Relaxed structures from a DFT study of the Sc adatom on Al-terminated C15 Al2Sc(111)

They can include metastable forms and reference structures, such as a clean host or a free molecule. Learned potentials proposed many of the starting structures, and made any amorphous part.

A slab (Al44Sc17), relaxed in r2SCAN with the first 24 atoms held:
61
Lattice="-5.3436 9.2554 0 -10.6872 0 0 0 0 24" pbc="T T F"
Al -9.351 0.771 6.5
Al -6.679 0.771 6.5
Al -4.008 0.771 6.5
Al -1.336 0.771 6.5
Al -8.015 3.085 6.5
Al -2.672 3.085 6.5
Al -12.023 5.399 6.5
Al -9.351 5.399 6.5
Al -6.68 5.399 6.5
Al -4.008 5.399 6.5
Al -10.687 7.713 6.5
Al -5.344 7.713 6.5
Sc -10.687 3.085 8.136
Sc -5.344 3.085 8.136
Sc -13.359 7.713 8.136
Sc -8.015 7.713 8.136
Al -5.344 0 8.681
Al 0 0 8.681
Al -8.015 4.628 8.681
Al -2.672 4.628 8.681
Sc -8.015 1.543 9.227
Sc -2.672 1.543 9.227
Sc -10.687 6.17 9.227
Sc -5.344 6.17 9.227
Al -10.687 1.544 10.864
Al -5.344 1.546 10.86
Al -12.022 3.856 10.864
Al -9.353 3.856 10.864
Al -6.685 3.856 10.877
Al -4.003 3.856 10.877
Al -13.356 6.166 10.877
Al -8.018 6.166 10.877
Al -14.697 8.489 10.877
Al -12.027 8.482 10.86
Al -9.348 8.482 10.86
Al -6.677 8.489 10.877
Sc -5.344 6.17 12.42
Sc -8.021 1.546 12.454
Sc -2.666 1.546 12.454
Sc -10.687 6.163 12.454
Al -10.687 3.085 13.037
Al -5.344 3.08 13.064
Al -13.355 7.715 13.064
Al -8.02 7.715 13.064
Sc -5.344 0 13.531
Sc 0 0 13.746
Sc -8.015 4.628 13.746
Sc -2.672 4.628 13.746
Al -8.011 0.024 15.245
Al -2.676 0.024 15.245
Al -9.338 2.306 15.178
Al -6.698 2.298 15.245
Al -3.989 2.298 15.245
Al -1.349 2.306 15.178
Al -10.687 4.643 15.178
Al -5.344 4.666 15.179
Al -12.001 6.933 15.245
Al -9.374 6.933 15.245
Al -6.646 6.922 15.179
Al -4.041 6.922 15.179
Sc -5.344 0 16.516

A slab (Al44Sc17), relaxed in r2SCAN with the first 24 atoms held:
61
Lattice="-5.3436 9.2554 0 -10.6872 0 0 0 0 24" pbc="T T F"
Al -9.351 0.771 6.5
Al -6.679 0.771 6.5
Al -4.008 0.771 6.5
Al -1.336 0.771 6.5
Al -8.015 3.085 6.5
Al -2.672 3.085 6.5
Al -12.023 5.399 6.5
Al -9.351 5.399 6.5
Al -6.68 5.399 6.5
Al -4.008 5.399 6.5
Al -10.687 7.713 6.5
Al -5.344 7.713 6.5
Sc -10.687 3.085 8.136
Sc -5.344 3.085 8.136
Sc -13.359 7.713 8.136
Sc -8.015 7.713 8.136
Al -5.344 0 8.681
Al 0 0 8.681
Al -8.015 4.628 8.681
Al -2.672 4.628 8.681
Sc -8.015 1.543 9.227
Sc -2.672 1.543 9.227
Sc -10.687 6.17 9.227
Sc -5.344 6.17 9.227
Al -10.687 1.54 10.867
Al -5.344 1.539 10.868
Al -12.024 3.856 10.868
Al -9.35 3.856 10.868
Al -6.683 3.858 10.868
Al -4.004 3.858 10.868
Al -13.36 6.17 10.868
Al -8.014 6.17 10.868
Al -14.697 8.485 10.867
Al -12.023 8.485 10.868
Al -9.351 8.486 10.868
Al -6.678 8.485 10.867
Sc -10.687 6.17 12.442
Sc -8.008 1.547 12.473
Sc -2.68 1.547 12.473
Sc -5.344 6.161 12.473
Al -10.687 3.09 13.044
Al -13.355 7.71 13.044
Al -8.02 7.71 13.044
Al -5.344 3.085 13.054
Sc 0 0 13.732
Sc -13.346 4.635 13.698
Sc -8.029 4.635 13.698
Sc -10.687 9.24 13.698
Al -8.027 0.005 15.18
Al -2.66 0.005 15.181
Al -9.353 2.301 15.181
Al -6.747 2.275 15.152
Al -3.941 2.275 15.152
Al -1.335 2.301 15.181
Al -10.687 4.653 15.183
Al -5.344 4.705 15.152
Al -12.001 6.928 15.183
Al -9.374 6.928 15.182
Al -6.67 6.949 15.181
Al -4.018 6.949 15.181
Sc -5.344 3.085 17.35
